Relaxed surfaces of N3Ti4In2 (R-3m)

Miller indices refer to the conventional cell with roughly a = 3.0 Å, c = 44.1 Å. A slab's termination, or an adsorbate's site, needn't be the most stable one. Unless it was free, the lattice is the bulk crystal's, which may come from another functional.

A (0001) slab (2 In, 3 N and 4 Ti atoms), relaxed in r2SCAN:
9
Lattice="3.0526 0 0 -1.5263 2.6436 0 0 0 26.5258" pbc="T T F"
In 0 0 7.276
Ti 1.526 0.881 9.726
N 0 1.762 10.828
Ti 0 0 12.023
N 1.526 0.881 13.263
Ti 0 1.762 14.502
N 0 0 15.697
Ti 1.526 0.881 16.8
In 0 1.762 19.25
